Relaxed point defects in Cu2HgSiTe3Se (Cm)

Each is one defect in a periodic cell, named by the atoms that it adds and removes. Nearby atoms may have rearranged, and its site needn't be the most stable one. Unless it was free, the lattice is the bulk crystal's, which may come from another functional.

Hg in place of one Se atom (Cu12Hg7Se5Si6Te18, charge -2), relaxed in r2SCAN+rVV10:
48
Lattice="4.1912 8.5429 -5.757 4.3191 8.5429 5.7575 8.5103 -8.5429 0.0006" pbc="T T T"
Se 8.266 4.242 -4.376
Hg 5.534 8.655 -3.329
Si 11.059 0.04 -3.04
Hg 10.583 -4.106 -2.888
Si 6.46 4.291 -2.907
Hg 10.552 4.221 -2.786
Te 2.275 1.978 -1.461
Te 14.793 6.16 -1.447
Te 6.334 6.302 -1.427
Te 10.642 6.611 -1.355
Te 6.307 -2.283 -1.309
Te 10.584 -1.869 -1.293
Te 10.582 1.912 -1.267
Te 6.343 2.306 -1.314
Te 10.638 10.485 -1.336
Te 6.399 10.82 -1.331
Cu 8.578 -6.081 -0.477
Cu 8.563 14.569 -0.425
Cu 8.444 6.535 -0.056
Cu 12.741 2.302 0.028
Cu 4.221 6.259 0.009
Cu 8.504 10.516 0.045
Cu 8.442 -2.05 0.061
Cu 8.449 2.022 0.081
Cu 12.744 6.362 0.079
Cu 12.759 10.752 0.08
Cu 4.249 -2.197 0.204
Cu 4.274 2.169 0.156
Hg 16.594 8.507 0.2
Te 8.729 4.321 1.187
Te 4.526 8.551 1.214
Te 8.673 -4.311 1.279
Se 8.337 -0.014 1.349
Se 4.064 4.254 1.342
Se 8.377 8.49 1.322
Te 13.044 8.558 1.339
Te 8.747 12.749 1.282
Se 12.6 4.302 1.357
Te 4.346 0.005 1.495
Si 10.73 4.371 2.749
Si 6.546 8.529 2.72
Si 6.503 0.004 2.755
Hg 10.677 -0.038 2.758
Si 2.232 4.157 2.775
Hg 6.401 4.196 2.797
Hg 10.726 8.566 2.792
Te 10.606 2.367 4.28
Te 6.573 6.562 4.327

Hg in place of one Se atom (Cu12Hg7Se5Si6Te18, charge +1, atomic moments summing to 0.6 μB), relaxed in r2SCAN+rVV10:
48
Lattice="4.1912 8.5429 -5.757 4.3191 8.5429 5.7575 8.5103 -8.5429 0.0006" pbc="T T T"
Hg 4.21 8.548 -4.603
Se 8.302 4.24 -4.435
Si 10.667 0.006 -2.955
Si 6.479 4.269 -3.02
Hg 6.557 8.532 -2.967
Hg 10.58 -4.199 -2.892
Hg 10.575 4.232 -2.845
Te 6.375 -2.319 -1.362
Te 2.201 1.946 -1.431
Te 6.373 2.35 -1.377
Te 6.306 6.233 -1.405
Te 14.839 6.239 -1.35
Te 10.626 6.598 -1.37
Te 6.302 10.839 -1.408
Te 10.561 -1.938 -1.309
Te 10.53 1.929 -1.296
Te 10.578 10.502 -1.347
Cu 8.557 -6.249 -0.276
Cu 8.585 14.823 -0.279
Cu 8.445 6.534 -0.052
Cu 4.264 2.23 0.029
Cu 12.69 2.235 0.006
Cu 4.195 6.244 0.014
Cu 8.403 10.583 -0.004
Cu 12.704 10.762 0.028
Cu 4.267 -2.286 0.051
Cu 8.446 -2.049 0.099
Cu 8.417 2.036 0.122
Cu 12.709 6.288 0.064
Te 4.612 -0.018 1.186
Te 8.769 4.312 1.218
Te 4.509 8.515 1.186
Te 12.957 8.535 1.234
Te 8.716 12.819 1.24
Te 8.737 -4.292 1.288
Se 4.121 4.237 1.326
Se 12.624 4.234 1.324
Se 8.378 8.533 1.274
Se 8.4 -0.013 1.361
Si 6.551 8.546 2.689
Si 6.584 0.012 2.789
Hg 10.742 0.007 2.813
Hg 6.444 4.245 2.814
Si 2.307 4.267 2.765
Si 10.802 4.297 2.757
Hg 10.648 8.558 2.831
Te 6.552 6.611 4.317
Te 10.639 2.322 4.376

Hg in place of one Se atom (Cu12Hg7Se5Si6Te18, charge -1, atomic moments summing to 0.6 μB), relaxed in r2SCAN+rVV10:
48
Lattice="4.1912 8.5429 -5.757 4.3191 8.5429 5.7575 8.5103 -8.5429 0.0006" pbc="T T T"
Hg 12.531 -0.01 -5.483
Se 8.281 4.246 -4.392
Si 6.453 4.253 -2.964
Hg 5.41 8.556 -2.976
Hg 10.59 -4.073 -2.884
Si 11.098 0.052 -2.926
Hg 10.555 4.21 -2.776
Te 2.267 1.991 -1.498
Te 14.81 6.195 -1.462
Te 6.325 2.284 -1.357
Te 6.323 6.237 -1.407
Te 6.36 10.837 -1.379
Te 6.297 -2.269 -1.335
Te 10.551 -1.871 -1.252
Te 10.643 6.612 -1.347
Te 10.62 10.481 -1.319
Te 10.556 1.929 -1.217
Cu 8.567 -6.07 -0.492
Cu 8.582 14.609 -0.45
Cu 8.45 6.538 -0.059
Cu 12.739 2.313 0.041
Cu 4.203 6.231 0.015
Cu 8.457 10.538 0.014
Cu 8.39 -2.049 0.084
Cu 8.387 2.017 0.094
Cu 4.253 2.112 0.122
Cu 12.755 6.367 0.072
Cu 12.755 10.759 0.066
Cu 4.24 -2.187 0.183
Te 8.726 4.313 1.179
Te 4.535 8.537 1.195
Te 8.718 12.775 1.248
Te 8.669 -4.309 1.275
Se 4.081 4.209 1.313
Se 8.405 8.509 1.294
Te 13.172 8.566 1.292
Se 8.284 -0.014 1.359
Se 12.614 4.318 1.357
Te 4.274 -0.011 1.515
Hg 10.674 0.003 2.73
Si 2.252 4.198 2.735
Si 10.742 4.382 2.735
Si 6.571 8.535 2.695
Hg 10.811 8.546 2.74
Si 6.451 0.004 2.769
Hg 6.409 4.173 2.784
Te 10.6 2.378 4.269
Te 6.597 6.554 4.28

Hg in place of one Te atom (Cu12Hg7Se6Si6Te17, charge +2), relaxed in r2SCAN+rVV10:
48
Lattice="4.1912 8.5429 -5.757 4.3191 8.5429 5.7575 8.5103 -8.5429 0.0006" pbc="T T T"
Se 12.481 -0.03 -4.54
Se 8.333 4.231 -4.377
Si 10.728 0.001 -3.007
Si 6.459 4.26 -3.014
Hg 6.17 8.571 -2.999
Hg 10.756 4.253 -2.88
Te 10.678 -1.928 -1.37
Te 10.638 1.932 -1.36
Te 2.051 1.965 -1.365
Te 14.843 6.218 -1.428
Te 6.449 6.25 -1.446
Te 10.669 6.614 -1.42
Te 10.647 10.483 -1.403
Te 6.46 10.862 -1.441
Te 6.413 -2.311 -1.34
Te 6.389 2.314 -1.33
Cu 4.167 2.469 -0.162
Cu 4.196 -2.501 -0.136
Cu 8.415 -6.516 0.001
Cu 8.546 -2.017 0.028
Cu 12.804 2.255 -0.035
Cu 4.329 6.278 -0.032
Cu 12.764 6.286 0.031
Cu 8.554 6.519 -0.026
Cu 8.535 10.537 0.003
Cu 12.77 10.813 0.009
Cu 8.43 15.023 -0.032
Cu 8.514 1.981 0.06
Hg 4.435 0.02 1.092
Te 8.805 -4.284 1.179
Te 8.801 4.28 1.186
Te 4.608 8.547 1.176
Te 13.018 8.55 1.202
Te 8.756 12.793 1.183
Se 8.423 -0.031 1.34
Se 4.229 4.279 1.346
Se 12.664 4.258 1.309
Se 8.443 8.517 1.309
Si 6.593 0.007 2.715
Si 2.344 4.273 2.703
Si 10.824 4.294 2.737
Si 6.627 8.575 2.736
Hg 10.844 0.001 2.784
Hg 10.728 8.549 2.833
Hg 6.472 12.857 2.822
Hg 6.57 4.314 2.886
Te 10.663 2.323 4.328
Te 6.421 6.661 4.415

Hg in place of one Te atom (Cu12Hg7Se6Si6Te17, charge -2), relaxed in r2SCAN+rVV10:
48
Lattice="4.1912 8.5429 -5.757 4.3191 8.5429 5.7575 8.5103 -8.5429 0.0006" pbc="T T T"
Se 12.49 -0.045 -4.362
Se 8.264 4.171 -4.258
Hg 6.829 9.225 -3.763
Si 10.659 -0.047 -3.008
Si 6.404 4.295 -2.857
Hg 6.34 0.03 -2.797
Hg 10.699 4.347 -2.831
Te 6.369 6.447 -1.6
Te 10.58 -1.993 -1.376
Te 1.967 1.944 -1.446
Te 10.534 1.921 -1.406
Te 14.845 6.276 -1.356
Te 10.632 6.703 -1.394
Te 6.371 10.87 -1.413
Te 10.654 10.516 -1.324
Te 6.251 2.323 -1.168
Te 6.196 -2.221 -1.132
Cu 3.928 -2.587 -0.054
Cu 12.718 2.099 -0.135
Cu 4.303 6.208 -0.107
Cu 8.43 6.515 -0.083
Cu 12.695 6.234 0.012
Cu 8.466 10.517 0
Cu 8.401 -6.561 0.086
Cu 8.465 -1.977 0.084
Cu 8.467 2.001 0.105
Cu 3.975 2.175 0.074
Cu 12.737 10.754 0.105
Cu 8.394 15.02 0.123
Hg 4.898 -0.358 0.851
Se 12.673 4.108 1.139
Te 8.784 -4.275 1.239
Te 8.83 4.321 1.199
Te 4.536 8.463 1.158
Se 4.11 4.23 1.316
Se 8.389 8.493 1.33
Te 12.909 8.466 1.262
Te 8.759 12.749 1.261
Se 8.628 0.013 1.448
Si 6.633 0.1 2.654
Hg 14.852 4.288 2.716
Si 10.949 4.445 2.744
Si 6.537 8.519 2.721
Hg 6.551 4.221 2.802
Si 2.303 4.321 2.792
Hg 10.911 0.132 2.949
Te 6.258 6.564 4.332
Te 10.655 2.448 4.418

Hg in place of one Te atom (Cu12Hg7Se6Si6Te17, charge -4), relaxed in r2SCAN+rVV10:
48
Lattice="4.1912 8.5429 -5.757 4.3191 8.5429 5.7575 8.5103 -8.5429 0.0006" pbc="T T T"
Se 12.451 -0.056 -4.399
Se 8.322 4.296 -4.443
Hg 6.777 8.007 -3.563
Si 10.616 -0.051 -3.052
Si 6.537 4.222 -2.921
Hg 10.616 4.361 -2.913
Hg 6.45 -0.103 -2.645
Te 6.53 10.558 -1.728
Te 10.571 1.919 -1.451
Te 10.447 -2.008 -1.435
Te 1.977 1.99 -1.438
Te 14.856 6.179 -1.42
Te 6.273 6.179 -1.29
Te 10.633 6.651 -1.35
Te 10.642 10.469 -1.341
Te 6.282 2.327 -1.222
Te 6.012 -2.103 -0.806
Cu 12.9 2.038 -0.392
Cu 4.027 2.504 -0.117
Cu 12.738 6.181 -0.004
Cu 4.056 6.323 -0.034
Cu 8.45 6.519 0.01
Cu 8.436 10.528 -0.002
Cu 8.395 -6.558 0.072
Cu 8.506 2.044 0.095
Cu 12.74 10.761 0.052
Cu 8.391 15.008 0.057
Cu 8.386 -1.928 0.158
Cu 3.749 -2.048 0.373
Hg 4.863 0.334 0.866
Se 12.665 3.983 0.947
Te 8.787 -4.28 1.245
Te 12.877 8.447 1.214
Te 4.523 8.55 1.168
Te 8.909 4.326 1.264
Se 4.14 4.353 1.341
Te 8.771 12.765 1.261
Se 8.411 8.52 1.38
Se 8.646 0.059 1.493
Si 6.612 0.021 2.649
Hg 14.765 4.26 2.573
Si 6.539 8.557 2.718
Si 2.328 4.192 2.752
Hg 6.617 4.206 2.826
Si 11.119 4.637 2.76
Hg 10.934 0.156 3.026
Te 6.285 6.593 4.308
Te 10.673 2.518 4.409

Hg in place of one Te atom (Cu12Hg7Se6Si6Te17, charge -1, atomic moments summing to 0.6 μB), relaxed in r2SCAN+rVV10:
48
Lattice="4.1912 8.5429 -5.757 4.3191 8.5429 5.7575 8.5103 -8.5429 0.0006" pbc="T T T"
Se 12.491 -0.035 -4.36
Se 8.259 4.152 -4.283
Hg 6.807 9.315 -3.758
Si 10.665 -0.026 -3.006
Si 6.4 4.306 -2.872
Hg 6.338 0.064 -2.818
Hg 10.706 4.291 -2.843
Te 6.394 6.459 -1.62
Te 10.611 -1.971 -1.377
Te 10.529 1.918 -1.37
Te 1.975 1.968 -1.434
Te 10.625 6.641 -1.39
Te 10.61 10.466 -1.405
Te 6.342 10.899 -1.364
Te 6.289 -2.293 -1.263
Te 14.845 6.279 -1.337
Te 6.238 2.33 -1.17
Cu 4.059 -2.643 -0.116
Cu 12.69 2.16 -0.054
Cu 4.341 6.233 -0.12
Cu 8.425 6.517 -0.071
Cu 8.486 -2.019 0.048
Cu 12.7 6.268 0.028
Cu 8.474 10.519 0.001
Cu 12.695 10.759 0.049
Cu 8.403 -6.561 0.085
Cu 8.439 1.981 0.1
Cu 3.986 2.22 0.099
Cu 8.409 15.031 0.113
Hg 4.871 -0.33 0.862
Te 8.784 -4.281 1.247
Se 12.613 4.184 1.233
Te 8.777 4.303 1.198
Te 4.553 8.482 1.165
Te 8.76 12.75 1.241
Se 4.122 4.278 1.342
Se 8.394 8.495 1.332
Te 12.915 8.504 1.261
Se 8.606 -0.03 1.407
Si 6.658 -0.013 2.651
Si 10.833 4.325 2.748
Hg 14.884 4.298 2.746
Si 6.553 8.54 2.733
Si 2.303 4.327 2.814
Hg 10.904 0.07 2.908
Hg 6.504 4.278 2.856
Te 10.639 2.384 4.412
Te 6.324 6.616 4.405

Hg in place of one Te atom (Cu12Hg7Se6Si6Te17, charge -3, atomic moments summing to 0.6 μB), relaxed in r2SCAN+rVV10:
48
Lattice="4.1912 8.5429 -5.757 4.3191 8.5429 5.7575 8.5103 -8.5429 0.0006" pbc="T T T"
Se 12.432 -0.057 -4.42
Se 8.259 4.285 -4.356
Hg 6.728 8.081 -3.624
Si 10.621 -0.068 -3.044
Si 6.45 4.247 -2.897
Hg 10.644 4.348 -2.894
Hg 6.418 -0.127 -2.704
Te 6.512 10.564 -1.712
Te 10.592 1.912 -1.454
Te 10.471 -2.012 -1.406
Te 1.984 1.965 -1.406
Te 14.842 6.172 -1.417
Te 10.595 6.707 -1.426
Te 6.28 6.239 -1.338
Te 10.662 10.535 -1.311
Te 6.331 2.302 -1.24
Te 6.009 -2.11 -0.833
Cu 12.899 2.051 -0.352
Cu 4.074 2.464 -0.139
Cu 12.689 6.199 -0.052
Cu 4.105 6.267 -0.023
Cu 8.448 6.526 -0.009
Cu 8.434 10.528 -0.016
Cu 8.387 -6.546 0.073
Cu 8.382 -1.932 0.142
Cu 8.549 2.04 0.093
Cu 12.75 10.767 0.108
Cu 8.378 15.002 0.055
Cu 3.741 -2.093 0.36
Hg 4.907 0.217 0.91
Se 12.675 4.019 0.963
Te 8.79 -4.274 1.236
Te 8.92 4.335 1.222
Te 12.879 8.439 1.222
Te 4.516 8.525 1.166
Te 8.733 12.761 1.264
Se 4.159 4.291 1.354
Se 8.405 8.52 1.369
Se 8.667 0.062 1.477
Hg 14.744 4.26 2.626
Si 6.676 0.139 2.669
Si 6.535 8.546 2.72
Si 2.324 4.186 2.753
Hg 6.663 4.241 2.814
Si 11.101 4.626 2.763
Hg 10.943 0.153 3.043
Te 6.271 6.585 4.309
Te 10.657 2.518 4.415

Si in place of one Se atom (Cu12Hg6Se5Si7Te18, charge -2), relaxed in r2SCAN+rVV10:
48
Lattice="4.1912 8.5429 -5.757 4.3191 8.5429 5.7575 8.5103 -8.5429 0.0006" pbc="T T T"
Si 12.5 -0.014 -4.737
Se 8.32 4.242 -4.409
Hg 5.9 8.592 -3.197
Si 10.885 -0.002 -3.112
Si 6.497 4.298 -2.967
Hg 6.447 0.013 -2.899
Hg 10.672 4.224 -2.895
Hg 2.203 4.32 -2.923
Te 10.616 -1.909 -1.39
Te 10.603 1.904 -1.366
Te 2.094 1.975 -1.388
Te 14.875 6.175 -1.36
Te 6.37 6.258 -1.388
Te 10.629 6.606 -1.396
Te 10.633 10.498 -1.398
Te 6.425 10.845 -1.367
Te 6.313 -2.328 -1.347
Te 6.341 2.335 -1.348
Cu 8.457 -6.528 0.026
Cu 8.476 -2.016 -0.015
Cu 8.47 1.995 0.014
Cu 4.202 2.227 0.047
Cu 12.753 2.252 -0.027
Cu 4.222 6.272 -0.003
Cu 12.725 6.29 0.022
Cu 8.479 6.53 -0.01
Cu 8.524 10.507 0.036
Cu 12.748 10.762 0.012
Cu 8.467 15.039 0.046
Cu 4.188 -2.226 0.083
Te 8.754 -4.266 1.19
Te 8.784 4.276 1.168
Te 4.531 8.539 1.209
Te 13.018 8.53 1.24
Te 8.819 12.779 1.196
Te 4.474 0.012 1.326
Se 8.418 -0.02 1.336
Se 4.104 4.26 1.345
Se 12.644 4.253 1.332
Se 8.404 8.5 1.356
Si 6.564 0.005 2.725
Si 10.792 4.293 2.732
Si 2.264 4.236 2.768
Hg 6.486 4.304 2.801
Si 6.558 8.55 2.76
Hg 10.755 -0.015 2.887
Te 10.692 2.368 4.366
Te 6.419 6.601 4.379

Si in place of one Se atom (Cu12Hg6Se5Si7Te18, charge -1, atomic moments summing to 0.6 μB), relaxed in r2SCAN+rVV10:
48
Lattice="4.1912 8.5429 -5.757 4.3191 8.5429 5.7575 8.5103 -8.5429 0.0006" pbc="T T T"
Si 12.499 -0.11 -4.684
Se 8.316 4.242 -4.412
Hg 5.932 8.747 -3.206
Si 10.83 0.01 -3.08
Si 6.494 4.322 -2.979
Hg 6.436 0.03 -2.864
Hg 2.164 4.34 -2.932
Hg 10.662 4.252 -2.88
Te 10.612 -1.911 -1.37
Te 10.607 1.925 -1.359
Te 2.135 1.961 -1.41
Te 14.834 6.188 -1.397
Te 6.366 6.325 -1.439
Te 10.619 6.612 -1.383
Te 10.635 10.504 -1.39
Te 6.446 10.871 -1.36
Te 6.316 -2.329 -1.333
Te 6.348 2.37 -1.343
Cu 8.528 -6.593 0.017
Cu 8.47 -2.046 0.007
Cu 8.473 2.002 0.023
Cu 4.216 2.219 0.048
Cu 12.77 2.242 -0.036
Cu 4.245 6.262 -0.023
Cu 12.716 6.293 0.031
Cu 8.455 6.519 -0.009
Cu 12.746 10.762 0.018
Cu 8.436 15.017 -0.031
Cu 4.187 -2.234 0.088
Cu 8.54 10.512 0.056
Te 8.755 -4.316 1.2
Te 8.798 4.265 1.196
Te 4.534 8.534 1.199
Te 13 8.531 1.244
Te 8.794 12.793 1.207
Te 4.472 0.007 1.316
Se 8.397 -0.025 1.326
Se 12.645 4.244 1.326
Se 4.114 4.263 1.324
Se 8.413 8.494 1.355
Si 6.554 0.009 2.736
Si 6.559 8.533 2.747
Hg 10.736 -0.018 2.831
Si 2.281 4.248 2.751
Hg 6.477 4.293 2.801
Si 10.824 4.282 2.766
Te 10.702 2.309 4.396
Te 6.423 6.592 4.375

Si in place of one Te atom (Cu12Hg6Se6Si7Te17, charge -1, atomic moments summing to 0.6 μB), relaxed in r2SCAN+rVV10:
48
Lattice="4.1912 8.5429 -5.757 4.3191 8.5429 5.7575 8.5103 -8.5429 0.0006" pbc="T T T"
Se 12.614 -0.031 -4.362
Se 8.287 4.293 -4.439
Hg 6.963 8.641 -3.161
Si 10.752 -0.007 -3.04
Si 6.471 4.313 -2.98
Hg 6.407 0.018 -2.877
Hg 10.637 4.318 -2.91
Te 10.579 6.675 -1.454
Te 10.59 -1.944 -1.388
Te 2.071 1.921 -1.357
Te 10.573 1.946 -1.41
Te 14.853 6.214 -1.363
Te 6.319 6.317 -1.435
Te 10.584 10.468 -1.406
Te 6.315 10.832 -1.396
Te 6.288 -2.32 -1.332
Te 6.316 2.349 -1.324
Cu 8.449 -2.028 0.002
Cu 8.465 2.006 0.016
Cu 12.69 2.2 -0.013
Cu 4.219 6.218 -0.002
Cu 12.677 6.293 -0.017
Cu 8.452 6.522 -0.039
Cu 8.44 10.543 -0.004
Cu 12.707 10.804 -0.007
Cu 8.46 15.068 0.04
Cu 8.454 -6.567 0.058
Cu 4.177 -2.095 0.12
Cu 4.186 2.065 0.114
Si 4.652 -0.048 1.015
Te 8.768 -4.279 1.221
Te 8.773 4.289 1.193
Te 4.484 8.501 1.211
Te 13.001 8.542 1.202
Te 8.767 12.792 1.207
Se 8.406 -0.013 1.328
Se 4.111 4.183 1.328
Se 12.634 4.233 1.271
Se 8.37 8.518 1.333
Si 6.418 0.056 2.562
Si 10.823 4.308 2.737
Si 6.531 8.534 2.74
Si 2.287 4.249 2.77
Hg 6.441 12.809 2.815
Hg 10.681 0.017 2.859
Hg 6.489 4.263 2.863
Te 10.682 2.359 4.382
Te 6.404 6.604 4.378

Si in place of one Cu atom (Cu11Hg6Se6Si7Te18, charge +3), relaxed in r2SCAN+rVV10:
48
Lattice="4.1912 8.5429 -5.757 4.3191 8.5429 5.7575 8.5103 -8.5429 0.0006" pbc="T T T"
Se 12.6 0.049 -4.459
Se 8.26 4.245 -4.466
Si 10.65 0.083 -2.995
Si 6.454 4.276 -3.007
Hg 6.386 0.027 -2.905
Hg 10.408 4.305 -2.841
Hg 6.698 8.503 -2.794
Te 6.326 -2.322 -1.378
Te 10.647 -1.873 -1.366
Te 2.148 2.037 -1.435
Te 6.314 2.343 -1.375
Te 14.817 6.157 -1.372
Te 10.599 6.627 -1.363
Te 10.635 10.491 -1.365
Te 6.364 10.841 -1.372
Te 10.559 1.98 -1.34
Te 6.337 6.19 -1.344
Cu 8.463 -2.037 -0.064
Cu 8.464 15.111 -0.051
Si 8.503 -6.511 -0.023
Cu 4.196 -2.285 0.007
Cu 8.411 1.976 0.039
Cu 12.717 2.233 -0.033
Cu 4.214 6.283 0.042
Cu 12.69 6.251 0.009
Cu 8.463 6.521 0.042
Cu 8.489 10.57 0.013
Cu 4.209 2.245 0.062
Cu 12.738 10.742 0.063
Te 4.585 -0.031 1.154
Te 8.787 4.234 1.224
Te 12.986 8.495 1.2
Te 4.509 8.556 1.182
Te 8.756 12.849 1.18
Te 8.701 -4.27 1.278
Se 8.408 -0.061 1.323
Se 12.646 4.223 1.289
Se 4.152 4.259 1.322
Se 8.369 8.555 1.342
Hg 10.739 -0.166 2.744
Si 6.576 0.006 2.75
Si 10.843 4.33 2.722
Hg 14.931 4.506 2.683
Si 6.523 8.495 2.717
Si 2.372 4.211 2.763
Hg 6.488 4.273 2.855
Te 10.653 2.272 4.347
Te 6.42 6.61 4.373

Si in place of one Hg atom (Cu12Hg5Se6Si7Te18, charge +2), relaxed in r2SCAN+rVV10:
48
Lattice="4.1912 8.5429 -5.757 4.3191 8.5429 5.7575 8.5103 -8.5429 0.0006" pbc="T T T"
Se 8.326 4.251 -4.449
Se 4.254 8.52 -4.353
Si 6.461 4.275 -3.101
Si 6.278 8.547 -2.984
Si 10.775 0.018 -2.905
Hg 10.668 4.295 -2.912
Te 6.328 6.382 -1.499
Te 6.336 10.712 -1.497
Te 6.357 -2.304 -1.372
Te 2.095 1.96 -1.409
Te 6.371 2.396 -1.378
Te 14.876 6.154 -1.35
Te 10.629 6.608 -1.361
Te 10.616 -1.949 -1.344
Te 10.595 1.982 -1.335
Te 10.599 10.504 -1.344
Cu 8.448 6.546 -0.052
Cu 8.496 -6.555 0.018
Cu 4.214 -2.24 0.024
Cu 8.465 -2.038 0.017
Cu 8.456 2.015 0.047
Cu 4.207 2.223 -0.01
Cu 12.744 2.23 0.01
Cu 4.245 6.298 0.004
Cu 12.736 6.299 0.041
Cu 8.419 10.502 -0.03
Cu 12.743 10.769 0.019
Cu 8.53 15.077 -0.007
Te 8.767 -4.287 1.195
Te 8.758 4.286 1.182
Te 4.498 8.534 1.224
Te 13.13 8.542 1.231
Te 8.721 12.798 1.15
Te 4.313 0.001 1.289
Se 8.269 -0.021 1.309
Se 4.177 4.251 1.287
Se 12.633 4.258 1.317
Se 8.391 8.517 1.326
Si 2.327 4.269 2.674
Si 10.795 4.277 2.743
Si 6.556 8.553 2.732
Si 6.502 0.014 2.803
Hg 10.666 -0.03 2.823
Hg 6.496 4.263 2.839
Hg 10.734 8.569 2.83
Hg 6.443 12.843 2.821
Te 6.447 6.604 4.34
Te 10.676 2.313 4.378

Si in place of one Hg atom (Cu12Hg5Se6Si7Te18, charge +1, atomic moments summing to 0.6 μB), relaxed in r2SCAN+rVV10:
48
Lattice="4.1912 8.5429 -5.757 4.3191 8.5429 5.7575 8.5103 -8.5429 0.0006" pbc="T T T"
Se 12.536 -0.014 -4.406
Se 8.319 4.252 -4.447
Si 6.475 4.294 -3.061
Si 6.278 8.536 -3.133
Si 10.677 0.009 -2.965
Hg 6.388 0.034 -2.874
Hg 10.648 4.289 -2.916
Te 6.359 6.391 -1.499
Te 6.376 10.692 -1.509
Te 6.357 -2.326 -1.356
Te 10.621 -1.944 -1.366
Te 2.089 1.955 -1.369
Te 10.599 1.961 -1.356
Te 6.369 2.408 -1.351
Te 14.868 6.142 -1.353
Te 10.634 6.619 -1.379
Te 10.609 10.51 -1.363
Cu 8.462 -6.531 0.022
Cu 4.22 -2.223 0.047
Cu 8.482 -2.036 0.014
Cu 8.475 2.021 0.043
Cu 4.211 2.227 0.013
Cu 12.773 2.212 -0.034
Cu 4.264 6.304 -0.021
Cu 12.727 6.283 0.027
Cu 8.463 6.561 -0.034
Cu 8.439 10.505 -0.007
Cu 12.74 10.773 0.009
Cu 8.489 15.05 0.02
Te 8.766 -4.281 1.211
Te 8.761 4.298 1.191
Te 4.516 8.532 1.222
Te 13.006 8.535 1.226
Te 8.735 12.786 1.186
Te 4.484 0.014 1.301
Se 8.384 -0.018 1.317
Se 12.63 4.233 1.299
Se 4.158 4.268 1.292
Se 8.387 8.522 1.353
Si 2.318 4.243 2.7
Si 10.8 4.278 2.74
Si 6.595 0.022 2.776
Hg 10.711 -0.042 2.833
Hg 6.478 4.295 2.842
Si 6.549 8.554 2.757
Hg 6.427 12.822 2.829
Te 10.674 2.313 4.365
Te 6.432 6.619 4.389

Hg in place of one Cu atom (Cu23Hg13Se12Si12Te36, charge +1), relaxed in r2SCAN+rVV10:
96
Lattice="-12.8294 0 -5.7581 0.1279 -8.5429 11.5145 0.1279 8.5429 11.5145" pbc="T T T"
Hg -10.447 0.002 -2.777
Te -10.7 2.371 -1.357
Te -10.664 -2.362 -1.346
Cu -8.525 -2.053 0
Cu -8.599 2.008 0.039
Te -12.519 0.015 1.21
Te -4.007 -0.002 1.202
Se -8.648 -0.024 1.309
Se -0.087 -0.182 1.481
Hg -10.561 -4.142 2.744
Si -10.47 0.019 2.724
Si -2.003 -0.021 2.766
Hg -6.319 0.016 2.853
Hg -10.573 4.273 2.855
Te -10.388 -6.551 4.231
Te -6.371 -2.327 4.372
Te -10.601 -1.902 4.379
Te -2.128 -1.94 4.4
Te -10.598 1.942 4.377
Te -2.121 1.917 4.404
Te -6.363 2.343 4.384
Te -10.583 6.614 4.378
Cu -8.404 -6.299 5.81
Cu -8.511 -2.244 5.789
Cu 0.002 -2.219 5.764
Cu -4.281 -2.01 5.782
Cu -4.277 2.02 5.797
Cu -8.511 2.253 5.786
Cu -0.023 2.264 5.796
Cu -8.479 6.261 5.765
Te -3.953 -4.265 6.936
Se -0.075 -4.263 7.043
Te -8.193 0.006 6.967
Te -12.44 4.261 6.982
Te -3.932 4.274 6.964
Se -8.572 -4.267 7.079
Te -12.484 -4.067 7.104
Se -4.328 0 7.084
Se -8.571 4.272 7.087
Se -0.069 4.29 7.085
Si -1.911 -4.217 8.444
Si -10.374 -4.245 8.517
Si -6.154 0.002 8.49
Si -10.396 4.274 8.495
Si -1.899 4.273 8.494
Hg -6.229 -4.286 8.628
Hg -10.495 -0.004 8.619
Hg -1.996 0.01 8.611
Hg -6.235 4.269 8.615
Te -2.224 -6.23 9.966
Te -6.331 -6.617 10.143
Te -2.051 -2.331 10.136
Te -6.272 -1.935 10.122
Te -6.254 1.93 10.131
Te -10.492 2.339 10.131
Te -2.016 2.345 10.132
Te -6.267 6.614 10.125
Te -10.521 -2.325 10.163
Te -2.029 6.184 10.165
Hg 0.084 -6.518 11.495
Cu -4.196 -2.241 11.547
Cu -8.394 -2.057 11.514
Cu 0.063 -1.929 11.473
Cu -8.384 1.974 11.512
Cu 0.087 2.045 11.519
Cu -4.149 2.24 11.52
Cu -12.635 2.253 11.491
Cu -4.182 6.275 11.544
Cu 0.106 6.475 11.51
Cu -4.233 -6.289 11.554
Te -8.135 -4.284 12.727
Te -12.358 0.016 12.705
Te -3.861 0.003 12.724
Te -8.086 4.239 12.694
Se -4.277 -4.266 12.832
Se -8.484 -0.036 12.816
Se 0.005 0.041 12.838
Se -4.248 4.26 12.836
Si -10.312 -0.035 14.215
Si -1.825 0.011 14.249
Si -6.105 -4.276 14.255
Si -6.075 4.281 14.251
Hg -6.165 -0.001 14.375
Hg -1.925 4.279 14.373
Hg -2.048 -4.27 14.46
Te -6.211 -2.339 15.889
Te -1.967 -1.9 15.917
Te -1.927 1.941 15.891
Te -6.168 2.346 15.888
Cu 0.144 -2.245 17.292
Cu -4.123 -2.028 17.295
Cu -4.064 2.008 17.273
Te -8.036 -0.021 18.464
Se -4.199 0.004 18.576
Si -6.011 0.004 20.008
Hg -1.853 -0.118 20.055
